Relaxed surfaces of Ti8N5 (R-3m)

Miller indices refer to the conventional cell with roughly a = 6.0 Å, c = 14.6 Å. A slab's termination, or an adsorbate's site, needn't be the most stable one. Unless it was free, the lattice is the bulk crystal's, which may come from another functional.

A (01-12) slab (15 N and 24 Ti atoms), relaxed in r2SCAN with the first 13 atoms held:
39
Lattice="5.9385 0 0 0 5.9686 0 0 0 25.2969" pbc="T T F"
Ti 2.98 0 11.639
Ti 5.847 0 11.596
N 4.409 1.492 11.599
Ti 2.97 2.984 11.602
Ti 5.838 2.984 11.56
N 4.409 4.476 11.599
N 2.909 0 13.704
N 5.878 0 13.704
Ti 1.449 1.471 13.737
Ti 4.369 1.471 13.671
N 2.909 2.984 13.704
Ti 1.449 4.498 13.737
Ti 4.369 4.498 13.671
N 1.449 1.494 7.259
N 1.449 4.474 7.259
Ti 2.824 0 7.427
Ti 0.034 0 7.493
Ti 0.073 2.984 7.467
Ti 2.854 2.984 7.485
N 5.904 0 9.508
Ti 1.443 1.493 9.454
Ti 4.44 1.511 9.524
N 2.938 2.984 9.506
N 5.909 2.984 9.503
Ti 1.443 4.475 9.454
Ti 4.44 4.458 9.524
Ti 2.845 0 15.806
Ti 5.922 0 15.796
N 1.405 1.497 15.801
Ti 2.848 2.984 15.783
Ti 5.889 2.984 15.839
N 1.405 4.472 15.801
Ti 1.349 1.543 17.822
Ti 4.425 1.547 17.788
Ti 1.349 4.425 17.822
Ti 4.425 4.421 17.788
N 5.869 0 18.01
N 2.897 2.984 18.008
N 5.872 2.984 17.985

A (12-35) slab (35 N and 56 Ti atoms), relaxed in r2SCAN with the first 36 atoms held:
91
Lattice="5.9385 0 0 -2.9391 15.5039 0 0 0 27.665" pbc="T T F"
Ti 1.57 6.606 11.769
Ti 4.489 6.624 11.833
Ti 0.029 14.347 11.81
Ti 3.1 14.336 11.769
N 3.03 5.158 12.212
N -1.409 12.91 12.212
Ti 1.57 3.693 12.591
Ti 3.091 11.473 12.614
Ti 4.489 3.711 12.655
Ti 0.02 11.485 12.655
N 0.06 2.286 13.022
N 3.03 2.286 13.022
N -1.409 10.038 13.022
Ti 1.57 0.862 13.39
Ti 0.029 8.603 13.43
Ti 3.1 8.591 13.389
Ti 4.489 0.879 13.453
N 4.529 7.166 13.832
N 0.09 14.918 13.832
Ti 3.091 5.729 14.235
Ti -1.369 13.452 14.212
Ti 0.02 5.741 14.276
Ti 1.55 13.47 14.275
N 4.529 4.294 14.643
N 0.09 12.046 14.643
N 3.06 12.046 14.643
Ti 3.1 2.847 15.01
Ti -1.369 10.621 15.01
Ti 0.029 2.858 15.051
Ti 1.55 10.639 15.074
N 4.529 1.422 15.453
N 0.09 9.173 15.453
Ti -1.369 7.708 15.832
Ti 1.55 7.726 15.896
Ti -2.919 15.5 15.896
Ti 0.152 15.489 15.855
N 1.541 14.385 7.464
Ti 0.154 13.121 7.878
Ti 2.935 13.147 7.859
N 1.561 11.647 8.087
Ti 0.168 10.277 8.631
Ti 2.978 10.299 8.685
N 1.557 8.819 8.86
Ti 1.537 15.117 9.245
Ti 2.938 7.462 9.448
Ti 0.14 7.466 9.473
Ti -1.405 15.093 9.462
N 1.554 5.985 9.662
N 0.076 13.754 9.783
N 3.023 13.775 9.776
Ti 0.166 4.609 10.216
Ti -1.445 12.327 10.217
Ti 1.568 12.303 10.188
Ti 2.965 4.62 10.276
N 1.548 3.153 10.485
N 3.036 10.878 10.621
Ti 0.119 1.778 11.021
Ti 2.942 1.752 10.975
Ti -1.435 9.445 11.036
Ti 1.56 9.439 10.974
N 1.529 0.3 11.367
N 0.061 8.024 11.42
N 3.035 8.029 11.414
N 0.088 6.291 16.277
N 3.046 6.265 16.307
N 1.585 14.065 16.253
Ti 4.585 4.862 16.647
Ti 3.013 12.638 16.641
Ti 1.52 4.847 16.747
Ti 0.148 12.634 16.651
N 1.572 11.208 17.054
N 0.092 3.418 17.172
Ti 1.509 1.889 17.412
Ti 4.584 1.923 17.417
Ti 0.132 9.748 17.443
Ti 3.049 9.818 17.464
N 1.623 8.337 17.854
N 0.056 0.587 17.965
N 3.034 0.595 17.982
Ti -1.436 14.656 18.149
Ti 0.163 6.923 18.198
Ti 1.642 14.67 18.192
Ti 3.015 6.851 18.355
N 3.059 13.263 18.778
Ti 1.638 11.748 19.003
Ti -1.433 11.754 18.954
N 3.068 10.445 19.534
N 0.106 10.464 19.572
Ti 1.696 8.974 19.743
Ti -1.41 9.038 19.765
N 3.139 7.722 20.093

A (02-21) slab (25 N and 40 Ti atoms), relaxed in r2SCAN with the first 26 atoms held:
65
Lattice="5.9686 0 0 -2.9843 9.8252 0 0 0 26.8051" pbc="T T F"
Ti 0 0.931 11.168
Ti 2.984 0.955 11.198
Ti -1.513 5.838 11.205
Ti 1.513 5.838 11.205
N 2.984 4.459 11.822
Ti 1.513 3.081 12.439
Ti 4.455 3.081 12.439
Ti 2.984 7.963 12.446
Ti 0 7.987 12.475
N 0 1.776 13.094
N 2.984 1.776 13.094
N -1.492 6.689 13.094
N 1.492 6.689 13.094
Ti 1.513 0.472 13.749
Ti 4.455 0.472 13.749
Ti 0 5.415 13.742
Ti 2.984 5.391 13.713
N 0 8.919 14.366
Ti 0 2.621 15.02
Ti 2.984 2.597 14.99
Ti -1.471 7.541 14.983
Ti 1.471 7.541 14.983
N 1.492 1.323 15.638
N 4.476 1.323 15.638
N 0 6.236 15.638
N 2.984 6.236 15.638
Ti 0 8.893 7.502
Ti 2.984 8.934 7.575
Ti 1.506 4.006 7.655
Ti 4.463 4.006 7.655
N 0 2.686 7.942
N -1.491 7.617 7.92
N 1.491 7.617 7.92
N 2.984 2.685 7.965
Ti 1.453 1.43 8.623
Ti 4.516 1.43 8.623
Ti 0 6.394 8.635
Ti 2.984 6.386 8.587
N 0 0.021 9.31
Ti 0 3.546 9.919
Ti -1.491 8.471 9.922
Ti 1.491 8.471 9.922
Ti 2.984 3.524 9.98
N 2.984 7.139 10.548
N 1.493 2.213 10.564
N 4.476 2.213 10.564
N 0 7.125 10.553
Ti 0 0.044 16.249
Ti 2.984 0.002 16.238
Ti 1.503 4.91 16.26
Ti 4.465 4.91 16.26
N 0 3.536 16.87
Ti 0 6.976 17.546
Ti 1.473 2.131 17.553
Ti 4.495 2.131 17.553
Ti 2.984 7.032 17.673
N 0 0.944 18.222
N -1.476 5.738 18.241
N 1.476 5.738 18.241
N 2.984 0.91 18.258
Ti 0 4.44 18.604
Ti 2.984 4.486 18.664
Ti -1.564 9.403 18.681
Ti 1.564 9.403 18.681
N 2.984 8.25 19.207

A (12-35) slab (35 N and 56 Ti atoms), relaxed in r2SCAN with the first 35 atoms held:
91
Lattice="5.9385 0 0 -2.9391 15.5039 0 0 0 26.1084" pbc="T T F"
N 0.03 4.015 11.022
N 2.999 4.015 11.022
N 1.53 11.767 11.022
Ti 4.509 2.591 11.39
Ti 0.101 10.32 11.389
Ti 2.968 10.332 11.43
Ti 1.49 2.609 11.453
N 0.03 1.143 11.833
N 1.53 8.895 11.833
Ti 0.092 7.458 12.235
Ti 1.57 15.181 12.212
Ti 2.959 7.47 12.276
Ti -1.449 15.199 12.275
N 1.53 6.023 12.643
N 0.06 13.775 12.643
N 3.03 13.775 12.643
Ti 0.101 4.576 13.01
Ti 1.57 12.35 13.011
Ti 2.968 4.588 13.051
Ti -1.449 12.368 13.074
N 1.53 3.151 13.453
N 3.03 10.903 13.453
Ti 1.57 9.437 13.832
Ti 0.092 1.714 13.856
Ti 2.959 1.725 13.897
Ti -1.449 9.455 13.896
N 1.53 0.278 14.264
N 0.06 8.03 14.264
N 3.03 8.03 14.264
Ti 1.57 6.606 14.631
Ti 3.1 14.336 14.631
Ti 4.489 6.624 14.695
Ti 0.029 14.347 14.672
N 3.03 5.158 15.074
N -1.409 12.91 15.074
Ti 4.494 1.25 7.541
Ti 1.472 1.222 7.579
N 0.047 15.401 7.689
N 3.007 15.362 7.717
N 4.454 7.448 7.831
Ti 3.112 6.215 8.161
Ti -0.069 6.284 8.324
Ti -1.383 14.062 8.307
Ti 1.459 14.074 8.269
N 4.486 4.804 8.514
N 0.054 12.576 8.497
Ti -0.038 3.443 9.01
Ti 3.062 3.454 9.059
Ti -1.38 11.202 9.13
Ti 1.471 11.184 9.085
N 0.065 9.781 9.323
N 3.017 9.816 9.33
N 4.47 2.018 9.412
Ti -1.425 8.412 9.568
Ti -0.029 0.566 9.842
Ti 3.006 0.554 9.755
Ti 1.494 8.423 9.802
N 0.014 6.926 10.196
N 1.521 14.632 10.233
Ti 1.494 5.445 10.646
Ti 4.494 5.442 10.619
Ti 0.098 13.206 10.637
Ti 2.956 13.205 10.639
Ti 1.561 3.698 15.446
Ti 4.501 3.736 15.494
Ti 0.044 11.491 15.472
Ti 3.083 11.472 15.458
N 0.058 2.301 15.844
N 3.03 2.291 15.854
N -1.393 10.022 15.884
Ti 1.557 0.862 16.249
Ti 3.143 8.554 16.248
Ti 4.516 0.861 16.289
Ti 0.011 8.532 16.407
N 0.104 14.906 16.66
N 4.482 7.129 16.786
Ti 3.089 5.677 17
Ti -0.063 5.684 17.055
Ti -1.358 13.415 17.117
Ti 1.57 13.452 17.141
N 4.496 4.328 17.618
N 0.094 12.095 17.558
N 3.073 12.085 17.589
Ti 3.113 2.842 17.811
Ti -0.027 2.859 17.788
Ti -1.288 10.653 17.776
Ti 1.541 10.702 17.822
N 0.166 9.428 18.146
N 4.527 1.502 18.402
Ti 3.083 0.052 18.517
Ti 0.031 0.107 18.562

A (02-27) slab (35 N and 56 Ti atoms), relaxed in r2SCAN with the first 35 atoms held:
91
Lattice="5.9686 0 0 2.9843 15.4606 0 0 0 26.7734" pbc="T T F"
Ti 5.969 5.59 11.324
Ti 4.498 13.348 11.338
Ti 7.439 13.348 11.338
Ti 2.984 5.589 11.362
N 5.969 14.792 11.781
Ti 1.513 0.775 12.224
Ti 4.455 0.775 12.224
Ti 2.984 8.533 12.239
Ti 5.969 8.534 12.201
N 2.984 2.188 12.59
N 5.969 2.188 12.59
N 4.476 9.919 12.59
N 7.461 9.919 12.59
Ti 5.969 11.305 12.941
Ti 1.513 3.602 12.955
Ti 4.455 3.602 12.955
Ti 2.984 11.303 12.979
N 2.984 5.045 13.398
Ti 1.513 6.489 13.841
Ti 4.455 6.489 13.841
Ti 5.969 14.248 13.818
Ti 2.984 14.247 13.856
N 1.492 0.172 14.207
N 4.476 0.172 14.207
N 2.984 7.903 14.207
N 5.969 7.903 14.207
Ti 2.984 1.558 14.558
Ti 5.969 1.557 14.596
Ti 4.455 9.316 14.572
Ti 7.482 9.316 14.572
N 2.984 10.76 15.015
Ti 2.984 4.502 15.435
Ti 5.969 4.501 15.473
Ti 4.455 12.203 15.458
Ti 7.482 12.203 15.458
Ti 5.969 6.962 7.516
Ti 2.984 6.938 7.56
N 4.479 8.344 7.674
N 7.458 8.344 7.674
Ti 2.984 9.62 8.187
Ti 5.969 9.616 8.251
N 5.969 3.484 8.649
Ti 1.427 4.731 8.949
Ti 4.541 4.731 8.949
Ti 5.969 12.577 9.042
Ti 2.984 12.535 9.071
N 4.481 13.95 9.226
N 7.456 13.95 9.226
N 2.984 6.218 9.369
N 5.969 6.202 9.365
Ti 1.483 7.657 9.768
Ti 4.485 7.657 9.768
Ti 2.984 15.2 9.787
Ti 5.969 15.233 9.839
N 5.969 9.089 10.202
Ti 5.969 2.778 10.488
Ti 4.495 10.52 10.617
Ti 7.443 10.52 10.617
Ti 2.984 2.801 10.654
N 1.492 4.176 10.941
N 4.477 4.176 10.941
N 2.984 11.93 11.002
N 5.969 11.928 10.986
N 1.488 5.88 15.816
N 4.481 5.88 15.816
N 2.984 13.643 15.872
N 5.969 13.648 15.864
Ti 2.984 7.246 16.198
Ti 5.969 7.273 16.189
Ti 4.422 15.092 16.204
Ti 7.515 15.092 16.204
N 5.969 1.042 16.726
Ti 1.442 2.54 16.951
Ti 4.527 2.54 16.951
Ti 2.984 10.21 17.011
Ti 5.969 10.165 17.071
N 4.484 11.616 17.443
N 7.454 11.616 17.443
N 2.984 3.848 17.549
N 5.969 3.863 17.519
Ti 1.442 5.257 17.748
Ti 4.526 5.257 17.748
Ti 2.984 12.959 17.819
Ti 5.969 12.986 17.754
N 5.969 6.655 18.35
Ti 4.545 8.156 18.553
Ti 7.393 8.156 18.553
N 2.984 9.435 19.101
N 5.969 9.481 19.152
Ti 4.455 10.813 19.284
Ti 7.483 10.813 19.284

A (0001) slab (30 N and 48 Ti atoms), relaxed in r2SCAN:
78
Lattice="5.9686 0 0 0 10.3379 0 0 0 29.2094" pbc="T T F"
N 0 0.011 7.486
Ti 1.428 0.817 8.509
Ti 4.54 0.817 8.509
Ti 0 8.713 8.509
Ti 2.984 3.402 8.647
Ti 0 3.455 8.629
Ti 1.473 6.054 8.664
Ti 4.496 6.054 8.664
Ti 2.984 8.59 8.657
N 0 1.714 9.732
N 2.984 1.725 9.745
N 1.497 4.298 9.732
N 4.472 4.298 9.732
N 1.487 9.49 9.739
N 4.481 9.49 9.739
N 0 6.898 9.767
N 2.984 6.892 9.761
Ti 0 0.002 10.913
Ti 1.464 2.588 10.929
Ti 4.505 2.588 10.929
Ti 0 5.119 10.95
Ti 2.984 5.163 10.903
Ti 1.51 7.778 10.94
Ti 4.459 7.778 10.94
Ti 2.984 10.33 10.916
N 0 3.431 12.191
N 2.984 8.629 12.184
Ti 0 1.748 13.438
Ti 1.47 4.293 13.438
Ti 4.498 4.293 13.438
Ti 2.984 6.917 13.432
Ti 1.514 9.467 13.433
Ti 4.455 9.467 13.433
Ti 2.984 1.723 13.459
Ti 0 6.894 13.455
N 0 0 14.605
N 2.984 0 14.605
N 1.494 2.584 14.608
N 4.475 2.584 14.608
N 0 5.169 14.605
N 2.984 5.169 14.605
N 1.494 7.754 14.601
N 4.475 7.754 14.601
Ti 1.514 0.871 15.777
Ti 4.455 0.871 15.777
Ti 0 3.444 15.755
Ti 2.984 3.421 15.777
Ti 1.47 6.045 15.771
Ti 4.498 6.045 15.771
Ti 0 8.59 15.771
Ti 2.984 8.615 15.75
N 2.984 1.708 17.025
N 0 6.907 17.018
Ti 2.984 0.008 18.293
Ti 1.51 2.56 18.269
Ti 4.459 2.56 18.269
Ti 0 5.219 18.26
Ti 2.984 5.175 18.307
Ti 1.464 7.75 18.281
Ti 4.505 7.75 18.281
Ti 0 10.336 18.296
N 0 3.44 19.443
N 2.984 3.446 19.449
N 1.487 0.848 19.471
N 4.481 0.848 19.471
N 1.497 6.04 19.477
N 4.472 6.04 19.477
N 0 8.624 19.478
N 2.984 8.612 19.464
Ti 1.473 4.284 20.545
Ti 4.496 4.284 20.545
Ti 2.984 1.748 20.552
Ti 0 6.883 20.58
Ti 2.984 6.936 20.563
Ti 0 1.625 20.7
Ti 1.428 9.52 20.7
Ti 4.54 9.52 20.7
N 0 10.327 21.723

A (02-27) slab (35 N and 56 Ti atoms), relaxed in r2SCAN with the first 39 atoms held:
91
Lattice="5.9686 0 0 2.9843 15.4606 0 0 0 27.2161" pbc="T T F"
Ti 5.969 5.59 11.324
Ti 4.498 13.348 11.338
Ti 7.439 13.348 11.338
Ti 2.984 5.589 11.362
N 5.969 14.792 11.781
Ti 1.513 0.775 12.224
Ti 4.455 0.775 12.224
Ti 2.984 8.533 12.239
Ti 5.969 8.534 12.201
N 2.984 2.188 12.59
N 5.969 2.188 12.59
N 4.476 9.919 12.59
N 7.461 9.919 12.59
Ti 5.969 11.305 12.941
Ti 1.513 3.602 12.955
Ti 4.455 3.602 12.955
Ti 2.984 11.303 12.979
N 2.984 5.045 13.398
Ti 1.513 6.489 13.841
Ti 4.455 6.489 13.841
Ti 5.969 14.248 13.818
Ti 2.984 14.247 13.856
N 1.492 0.172 14.207
N 4.476 0.172 14.207
N 2.984 7.903 14.207
N 5.969 7.903 14.207
Ti 2.984 1.558 14.558
Ti 5.969 1.557 14.596
Ti 4.455 9.316 14.572
Ti 7.482 9.316 14.572
N 2.984 10.76 15.015
Ti 2.984 4.502 15.435
Ti 5.969 4.501 15.473
Ti 4.455 12.203 15.458
Ti 7.482 12.203 15.458
N 1.492 5.886 15.824
N 4.476 5.886 15.824
N 2.984 13.617 15.824
N 5.969 13.617 15.824
Ti 2.984 6.985 7.502
Ti 5.969 6.979 7.5
N 4.476 8.381 7.657
N 7.461 8.381 7.657
Ti 5.969 9.644 8.238
Ti 2.984 9.664 8.177
Ti 1.504 4.893 8.992
Ti 4.464 4.893 8.992
Ti 5.969 12.603 9.043
Ti 2.984 12.564 9.074
N 4.48 13.981 9.232
N 7.457 13.981 9.232
N 2.984 6.238 9.364
N 5.969 6.232 9.358
Ti 1.483 7.687 9.747
Ti 4.485 7.687 9.747
Ti 2.984 15.257 9.759
Ti 5.969 15.27 9.826
N 5.969 9.11 10.19
Ti 2.984 2.799 10.614
Ti 5.969 2.754 10.648
Ti 4.494 10.53 10.614
Ti 7.443 10.53 10.614
N 1.489 4.164 10.915
N 4.479 4.164 10.915
N 2.984 11.941 10.999
N 5.969 11.937 10.986
Ti 2.984 7.258 16.2
Ti 5.969 7.27 16.182
Ti 4.43 15.067 16.208
Ti 7.508 15.067 16.208
N 5.969 1.036 16.728
Ti 1.438 2.54 16.953
Ti 4.53 2.54 16.953
Ti 2.984 10.192 17.009
Ti 5.969 10.151 17.022
N 4.486 11.594 17.429
N 7.451 11.594 17.429
N 2.984 3.852 17.549
N 5.969 3.867 17.525
Ti 2.984 12.944 17.746
Ti 1.44 5.267 17.751
Ti 4.528 5.267 17.751
Ti 5.969 12.971 17.934
N 5.969 6.687 18.344
Ti 4.53 8.198 18.537
Ti 7.408 8.198 18.537
N 2.984 9.473 19.117
N 5.969 9.508 19.084
Ti 4.551 10.936 19.324
Ti 7.387 10.936 19.324
N 5.969 12.205 19.734

A (01-15) slab (25 N and 40 Ti atoms), relaxed in r2SCAN with the first 22 atoms held:
65
Lattice="5.9686 0 0 2.9843 9.8797 0 0 0 27.289" pbc="T T F"
N 1.492 2.163 11.738
N 4.476 2.163 11.738
N 5.969 7.103 11.738
Ti 2.984 3.465 12.348
Ti 5.969 3.473 12.311
Ti 4.498 8.455 12.411
Ti 7.439 8.455 12.411
N 2.984 9.789 13.003
N 5.969 9.789 13.003
Ti 1.513 1.244 13.595
Ti 4.455 1.244 13.595
Ti 2.984 6.226 13.695
Ti 5.969 6.233 13.658
N 2.984 2.596 14.268
N 4.476 7.535 14.268
N 7.461 7.535 14.268
Ti 5.969 8.845 14.841
Ti 1.513 3.947 14.941
Ti 4.455 3.947 14.941
Ti 2.984 8.838 14.878
N 2.984 5.282 15.533
N 5.969 5.282 15.533
Ti 4.498 7.709 7.503
Ti 7.44 7.709 7.503
N 2.984 8.997 7.855
N 5.969 9.035 7.913
Ti 5.969 5.372 8.594
Ti 1.426 0.325 8.659
Ti 4.543 0.325 8.659
Ti 2.984 5.334 8.664
N 5.969 1.752 9.115
N 4.47 6.634 9.199
N 7.468 6.634 9.199
Ti 2.984 8.001 9.804
Ti 1.44 3.027 9.863
Ti 4.528 3.027 9.863
Ti 5.969 7.948 9.852
N 2.984 4.388 10.433
N 5.969 4.39 10.415
Ti 4.506 5.726 11.054
Ti 7.431 5.726 11.054
Ti 5.969 0.848 11.154
Ti 2.984 0.871 11.152
Ti 4.466 6.608 16.129
Ti 7.472 6.608 16.129
Ti 5.969 1.746 16.24
Ti 2.984 1.758 16.226
N 1.492 3.072 16.846
N 4.477 3.072 16.846
N 2.984 8 16.755
Ti 2.984 4.382 17.343
Ti 4.474 9.345 17.421
Ti 7.464 9.345 17.421
Ti 5.969 4.368 17.511
N 2.984 0.822 18.068
N 5.969 0.83 18.067
Ti 2.984 7.19 18.577
Ti 1.427 2.212 18.73
Ti 4.542 2.212 18.73
Ti 5.969 7.193 18.655
N 5.969 3.393 19.224
N 4.472 8.338 19.384
N 7.466 8.338 19.384
Ti 5.969 9.701 19.735
Ti 2.984 9.668 19.769

A (11-23) slab (25 N and 40 Ti atoms), relaxed in r2SCAN with the first 30 atoms held:
65
Lattice="5.9385 0 0 -2.9391 9.8932 0 0 0 28.6685" pbc="T T F"
Ti -1.449 4.928 11.833
Ti 1.57 4.9 11.774
Ti -2.838 9.863 11.759
Ti 0.029 9.881 11.797
N 0.06 3.583 12.429
N 3.03 3.583 12.429
N -1.409 8.529 12.429
Ti 1.57 2.238 13.025
Ti 4.489 2.266 13.085
Ti 0.02 7.196 13.1
Ti 3.091 7.178 13.062
N 3.03 0.882 13.699
N -1.409 5.829 13.699
Ti 0.029 4.479 14.337
Ti 3.1 4.461 14.298
Ti -1.369 9.392 14.313
Ti 1.55 9.42 14.373
N 4.529 3.128 14.969
N 0.09 8.075 14.969
N 3.06 8.075 14.969
Ti 0.02 1.794 15.64
Ti 3.091 1.776 15.601
Ti -1.369 6.729 15.565
Ti 1.55 6.757 15.625
N 4.529 0.427 16.239
N 0.09 5.374 16.239
Ti 0.161 8.953 16.838
Ti 1.55 4.018 16.913
Ti 4.569 3.99 16.853
Ti 3.028 8.971 16.877
N 1.543 9.231 7.502
Ti 0.155 8.052 8.109
Ti 2.937 8.071 8.089
N 1.562 6.634 8.557
Ti 4.478 0.341 9.146
Ti 0.165 5.373 9.3
Ti 1.536 0.344 9.355
Ti 2.976 5.4 9.361
N 1.553 3.994 9.792
N 0.077 8.973 9.892
N 3.026 8.991 9.882
Ti 0.119 2.742 10.549
Ti 2.949 2.714 10.508
Ti 1.567 7.61 10.529
Ti -1.446 7.632 10.551
N 1.531 1.349 11.128
N 3.029 6.274 11.187
N 0.087 2.672 17.523
N 1.578 7.63 17.495
N 3.046 2.647 17.55
Ti 4.584 1.323 18.115
Ti 0.131 6.259 18.111
Ti 3.047 6.318 18.129
Ti 1.521 1.326 18.205
N 1.618 4.929 18.75
N 0.088 0.002 18.863
Ti 0.168 3.59 19.324
Ti -1.426 8.444 19.317
Ti 1.642 8.465 19.342
Ti 3.011 3.539 19.483
N 0.108 7.285 20.108
N 3.067 7.261 20.079
Ti 1.692 5.85 20.521
Ti -1.415 5.897 20.521
N 3.13 4.663 21.067

A (0001) slab (15 N and 24 Ti atoms), relaxed in r2SCAN with the first 13 atoms held:
39
Lattice="5.9686 0 0 -2.9843 5.169 0 0 0 27.9608" pbc="T T F"
Ti 1.471 0.849 12.186
Ti 4.498 0.849 12.186
Ti 0 3.446 12.215
Ti 2.984 3.471 12.186
N 0 1.723 13.356
N 2.984 1.723 13.356
N -1.492 4.307 13.356
N 1.492 4.307 13.356
Ti 0 0 14.497
Ti -1.471 2.597 14.526
Ti 1.471 2.597 14.526
Ti 0 5.144 14.526
N 0 3.446 15.774
Ti 0 0 7.38
Ti -1.481 2.591 7.397
Ti 1.481 2.591 7.397
Ti 0 5.156 7.397
N 1.488 0.859 8.489
N 4.481 0.859 8.489
N 0 3.446 8.52
N 2.984 3.451 8.489
Ti 0 1.689 9.691
Ti 2.984 1.723 9.656
Ti -1.521 4.324 9.691
Ti 1.521 4.324 9.691
N 0 0 10.946
Ti 0 1.74 17.026
Ti 2.984 1.723 17.041
Ti -1.477 4.299 17.026
Ti 1.477 4.299 17.026
N 0 0 18.203
N 2.984 0.014 18.205
N 1.505 2.577 18.205
N 4.464 2.577 18.205
Ti 0 3.446 19.265
Ti 1.556 0.898 19.437
Ti 4.413 0.898 19.437
Ti 2.984 3.372 19.437
N 2.984 1.723 20.449

A (01-18) slab (30 N and 48 Ti atoms), relaxed in r2SCAN with the first 39 atoms held:
78
Lattice="5.9686 0 0 0 14.6078 0 0 0 25.7826" pbc="T T F"
Ti 0 1.178 10.708
Ti 2.984 1.165 10.744
N 0 4.853 10.773
Ti 0 8.527 10.837
Ti 2.984 8.541 10.802
N 0 12.157 10.773
N 2.984 12.157 10.773
N 1.492 9.718 11.628
N 4.476 9.718 11.628
Ti 1.513 13.369 11.587
Ti 4.455 13.369 11.587
Ti 1.471 6.068 11.67
Ti 4.498 6.068 11.67
Ti 2.984 10.909 12.42
Ti 0 3.664 12.513
Ti 2.984 3.65 12.549
N 0 7.279 12.484
N 2.984 7.279 12.484
Ti 0 10.895 12.455
N 2.984 14.583 12.484
N 1.492 4.841 13.34
N 4.476 4.841 13.34
Ti 1.471 8.491 13.298
Ti 4.498 8.491 13.298
Ti 1.513 1.19 13.381
Ti 4.455 1.19 13.381
Ti 0 6.031 14.131
N 0 2.402 14.196
N 2.984 2.402 14.196
Ti 2.984 6.018 14.166
N 0 9.706 14.196
Ti 2.984 13.394 14.225
Ti 0 13.38 14.26
Ti 1.513 3.614 15.01
Ti 4.455 3.614 15.01
Ti 1.471 10.921 15.093
Ti 4.498 10.921 15.093
N 1.492 14.571 15.051
N 4.476 14.571 15.051
N 0 0.032 7.499
Ti 0 3.695 7.556
Ti 2.984 3.666 7.584
Ti 1.43 1.129 8.175
Ti 4.538 1.129 8.175
N 1.49 4.952 8.153
N 4.479 4.952 8.153
Ti 0 13.418 9.018
N 0 2.387 9.062
N 2.984 2.387 9.056
Ti 0 5.948 9.128
Ti 2.984 5.97 9.061
N 2.984 9.79 9.234
Ti 2.984 13.412 9.183
Ti 1.491 3.627 9.915
Ti 4.477 3.627 9.915
Ti 1.561 10.881 9.909
Ti 4.408 10.881 9.909
N 1.48 14.575 9.904
N 4.488 14.575 9.904
Ti 2.984 1.134 15.839
Ti 0 1.167 15.812
Ti 2.984 8.438 15.944
Ti 0 8.509 15.896
N 0 12.129 15.943
N 2.984 12.13 15.926
N 2.984 4.737 15.985
Ti 1.56 6.055 16.708
Ti 4.409 6.055 16.708
Ti 1.497 13.312 16.681
Ti 4.471 13.312 16.681
N 1.492 9.683 16.768
N 4.476 9.683 16.768
Ti 2.984 10.849 17.524
N 0 7.092 17.621
Ti 0 10.855 17.555
N 2.984 7.114 17.697
Ti 1.469 8.33 18.252
Ti 4.5 8.33 18.252
